Relaxed structures: I4/mmm Ba3In2O6(001) on P-4m2 AlInP2(100) [zincblende (110)]

4 cells of Ba3In2O6(001) on 3 of AlInP2(100), with [1-10] along [001]; the film is strained by +1.2% and −4.1% in the plane and +1.3% along its normal. The learned potential PET-MAD placed the film on the substrate, for up to three pairs of terminations. DFT then relaxed up to 6 Å on each side of the interface, with the rest of the substrate held and the rest of the film rigid, and the same atoms of each slab alone.

The strained slab of I4/mmm Ba3In2O6(001) alone (36 Ba, 24 In and 72 O atoms), relaxed in r2SCAN+rVV10:
132
Lattice="0 5.688 0 -11.9988 0 0 0 0 44.8" pbc="T T F"
O -8.292 2.668 7.191
O -2.294 2.674 7.192
O -11.634 5.496 7.191
O -5.633 5.507 7.192
Ba -11.542 2.669 7.492
Ba -5.54 2.664 7.493
Ba -8.386 5.507 7.493
Ba -2.389 5.505 7.495
In -8.462 2.664 9.251
In -2.462 2.664 9.252
In -11.466 5.507 9.251
In -5.466 5.508 9.252
O -9.964 1.241 9.625
O -3.964 1.242 9.627
O -9.964 4.085 9.629
O -3.964 4.085 9.628
O -6.964 1.242 9.705
O -0.966 1.24 9.702
O -6.964 4.085 9.707
O -0.964 4.085 9.709
Ba -11.462 2.662 11.494
Ba -5.463 2.663 11.495
Ba -8.467 5.506 11.494
Ba -2.467 5.507 11.495
O -9.966 1.239 13.316
O -6.965 1.24 13.316
O -3.966 1.239 13.316
O -0.966 1.24 13.316
O -9.965 4.084 13.316
O -6.966 4.083 13.316
O -3.966 4.084 13.316
O -0.967 4.083 13.316
In -8.466 2.661 13.728
In -2.466 2.661 13.728
In -11.466 5.505 13.728
In -5.466 5.505 13.728
Ba -11.466 2.662 15.493
Ba -5.467 2.662 15.493
Ba -8.466 5.506 15.493
Ba -2.467 5.506 15.493
O -8.468 2.661 15.823
O -2.468 2.661 15.823
O -11.467 5.505 15.823
O -5.468 5.505 15.823
O -11.466 2.659 18.067
O -5.466 2.659 18.067
O -8.466 5.503 18.067
O -2.467 5.503 18.067
Ba -8.466 2.662 18.396
Ba -2.467 2.662 18.396
Ba -11.466 5.506 18.396
Ba -5.467 5.506 18.396
In -11.466 2.66 20.161
In -5.467 2.66 20.161
In -8.466 5.504 20.161
In -2.467 5.504 20.161
O -9.965 1.239 20.573
O -6.967 1.24 20.574
O -3.966 1.239 20.573
O -0.968 1.24 20.574
O -9.967 4.084 20.574
O -6.965 4.083 20.573
O -3.967 4.084 20.574
O -0.966 4.083 20.573
Ba -8.467 2.662 22.399
Ba -2.467 2.662 22.399
Ba -11.467 5.506 22.399
Ba -5.467 5.506 22.399
O -9.965 1.24 24.225
O -6.966 1.239 24.225
O -3.966 1.24 24.225
O -0.967 1.239 24.225
O -9.966 4.083 24.225
O -6.965 4.084 24.225
O -3.966 4.083 24.225
O -0.966 4.084 24.225
In -11.466 2.661 24.637
In -5.466 2.661 24.637
In -8.466 5.505 24.637
In -2.466 5.505 24.637
Ba -8.466 2.662 26.402
Ba -2.467 2.662 26.402
Ba -11.466 5.506 26.402
Ba -5.467 5.506 26.402
O -11.467 2.661 26.732
O -5.468 2.661 26.732
O -8.468 5.505 26.732
O -2.468 5.505 26.732
O -8.466 2.659 28.976
O -2.467 2.659 28.976
O -11.466 5.503 28.976
O -5.466 5.503 28.976
Ba -11.466 2.662 29.305
Ba -5.467 2.662 29.305
Ba -8.466 5.506 29.305
Ba -2.467 5.506 29.305
In -8.466 2.66 31.07
In -2.467 2.66 31.07
In -11.466 5.504 31.07
In -5.467 5.504 31.07
O -9.967 1.24 31.483
O -6.965 1.239 31.482
O -3.967 1.24 31.483
O -0.966 1.239 31.482
O -9.965 4.083 31.482
O -6.967 4.084 31.483
O -3.966 4.083 31.482
O -0.968 4.084 31.483
Ba -11.467 2.662 33.312
Ba -5.468 2.662 33.312
Ba -8.468 5.506 33.312
Ba -2.468 5.506 33.312
O -9.963 1.241 35.136
O -6.967 1.239 35.139
O -3.963 1.241 35.136
O -0.967 1.239 35.139
O -9.966 4.083 35.139
O -6.963 4.085 35.136
O -3.967 4.083 35.139
O -0.964 4.085 35.136
In -8.463 2.664 35.555
In -2.464 2.664 35.555
In -11.463 5.508 35.555
In -5.463 5.508 35.555
Ba -11.462 2.663 37.319
Ba -5.462 2.663 37.319
Ba -8.462 5.507 37.319
Ba -2.462 5.507 37.319
O -8.466 2.667 37.625
O -2.467 2.667 37.625
O -11.466 5.511 37.625
O -5.466 5.511 37.625

The interface (15 Al, 36 Ba, 39 In, 72 O and 30 P atoms), relaxed in r2SCAN+rVV10:
192
Lattice="0 5.688 0 -11.9988 0 0 0 0 64.8" pbc="T T F"
P -8.002 1.447 6.819
P -4.002 1.447 6.819
P -0.003 1.447 6.819
Al -10.001 2.474 7.493
Al -6.002 2.474 7.493
Al -2.002 2.474 7.493
In -11.997 0.021 8.944
In -7.998 0.021 8.944
In -3.998 0.021 8.944
P -9.999 4.163 9.111
P -5.999 4.163 9.111
P -2 4.163 9.111
P -7.998 1.526 11.031
P -3.999 1.526 11.031
P 0.001 1.526 11.031
Al -9.998 2.829 11.088
Al -5.998 2.829 11.088
Al -1.999 2.829 11.088
In -7.999 0 13.06
In -4 0 13.06
In 0 0 13.06
P -9.999 4.138 13.06
P -5.999 4.138 13.06
P -2 4.138 13.06
P -7.999 1.55 15.06
P -4 1.55 15.06
P 0 1.55 15.06
Al -9.999 2.844 15.06
Al -5.999 2.844 15.06
Al -2 2.844 15.06
In -7.999 0 17.059
In -4 0 17.059
In 0 0 17.059
P -9.999 4.138 17.059
P -5.999 4.138 17.059
P -2 4.138 17.059
P -7.999 1.55 19.059
P -4 1.55 19.059
P 0 1.55 19.059
Al -9.999 2.844 19.059
Al -5.999 2.844 19.059
Al -2 2.844 19.059
P -9.945 4.159 21.025
P -2.055 4.161 21.015
In 0.001 5.62 20.956
In -7.954 0.052 21.142
In -4.048 0.051 21.142
P -6.002 4.11 21.087
P 0.001 1.651 22.845
Al -2.061 2.848 22.991
Al -9.945 2.855 23.01
P -7.993 1.538 23.246
P -4.013 1.532 23.247
Al -5.999 2.9 23.17
In -11.994 5.418 24.308
P -10.138 3.974 25.047
P -1.864 3.983 25.007
P -6.004 4.108 25.157
In -3.856 5.44 25.159
In -8.139 5.451 25.154
O -3.324 5.612 27.423
O -8.586 5.684 27.376
O -0.371 1.97 27.505
O -5.993 2.299 27.739
Ba -8.626 2.607 27.67
Ba -3.058 2.557 27.7
Ba -0.037 5.186 27.723
Ba -5.945 5.389 28.065
In -11.997 2.379 29.458
O -10.435 3.867 29.525
In -8.98 5.415 29.508
In -2.984 5.416 29.579
O -1.469 3.94 29.708
In -5.961 2.501 29.756
O -7.509 3.963 29.981
O -4.442 3.955 30.02
O -10.509 1.015 30.119
O -7.514 1.097 30.18
O -4.482 1.071 30.212
O -1.51 1.065 30.23
Ba -9.018 2.526 31.813
Ba -2.976 2.536 31.849
Ba -0.004 5.314 31.832
Ba -6.001 5.346 31.903
O -10.499 1.086 33.67
O -7.5 1.085 33.671
O -4.499 1.086 33.67
O -1.5 1.085 33.671
O -10.499 3.929 33.671
O -7.499 3.93 33.67
O -4.5 3.929 33.671
O -1.5 3.93 33.67
In -6 2.507 34.083
In 0 2.507 34.083
In -9 5.351 34.083
In -3 5.351 34.083
Ba -9 2.508 35.848
Ba -3.001 2.508 35.848
Ba -6 5.352 35.848
Ba -0.001 5.352 35.848
O -6.002 2.506 36.178
O -0.002 2.506 36.178
O -9.002 5.351 36.178
O -3.002 5.351 36.178
O -9 2.505 38.421
O -3.001 2.505 38.421
O -6 5.348 38.421
O -0.001 5.348 38.421
Ba -6.001 2.507 38.751
Ba -0.001 2.507 38.751
Ba -9 5.351 38.751
Ba -3.001 5.351 38.751
In -9 2.506 40.515
In -3.001 2.506 40.515
In -6 5.35 40.515
In -0.001 5.35 40.515
O -10.501 1.085 40.928
O -7.499 1.085 40.928
O -4.501 1.085 40.928
O -1.5 1.085 40.928
O -10.499 3.929 40.928
O -7.501 3.929 40.928
O -4.499 3.929 40.928
O -1.502 3.929 40.928
Ba -6.001 2.508 42.754
Ba -0.002 2.508 42.754
Ba -9.001 5.352 42.754
Ba -3.001 5.352 42.754
O -10.499 1.085 44.58
O -7.499 1.086 44.579
O -4.5 1.085 44.58
O -1.5 1.086 44.579
O -10.499 3.93 44.579
O -7.5 3.929 44.58
O -4.499 3.93 44.579
O -1.5 3.929 44.58
In -9 2.507 44.992
In -3 2.507 44.992
In -6 5.351 44.992
In 0 5.351 44.992
Ba -6 2.508 46.757
Ba -0.001 2.508 46.757
Ba -9 5.352 46.757
Ba -3.001 5.352 46.757
O -9.002 2.506 47.086
O -3.002 2.506 47.086
O -6.002 5.351 47.086
O -0.002 5.351 47.086
O -6 2.505 49.33
O -0.001 2.505 49.33
O -9 5.348 49.33
O -3.001 5.348 49.33
Ba -9 2.507 49.66
Ba -3.001 2.507 49.66
Ba -6.001 5.351 49.66
Ba -0.001 5.351 49.66
In -6 2.506 51.424
In -0.001 2.506 51.424
In -9 5.35 51.424
In -3.001 5.35 51.424
O -10.499 1.085 51.837
O -7.501 1.085 51.837
O -4.499 1.085 51.837
O -1.502 1.085 51.837
O -10.501 3.929 51.837
O -7.499 3.929 51.837
O -4.501 3.929 51.837
O -1.5 3.929 51.837
Ba -9.001 2.507 53.667
Ba -3.002 2.507 53.667
Ba -6.002 5.351 53.667
Ba -0.002 5.351 53.667
O -10.5 1.085 55.494
O -7.497 1.087 55.491
O -4.501 1.085 55.494
O -1.497 1.087 55.491
O -10.497 3.931 55.491
O -7.5 3.929 55.494
O -4.497 3.931 55.491
O -1.501 3.929 55.494
In -11.997 2.51 55.91
In -5.997 2.51 55.91
In -8.997 5.354 55.91
In -2.997 5.354 55.91
Ba -8.996 2.509 57.674
Ba -2.996 2.509 57.674
Ba -11.995 5.353 57.674
Ba -5.996 5.353 57.674
O -6 2.513 57.98
O -0.001 2.513 57.98
O -9 5.357 57.98
O -3 5.357 57.98
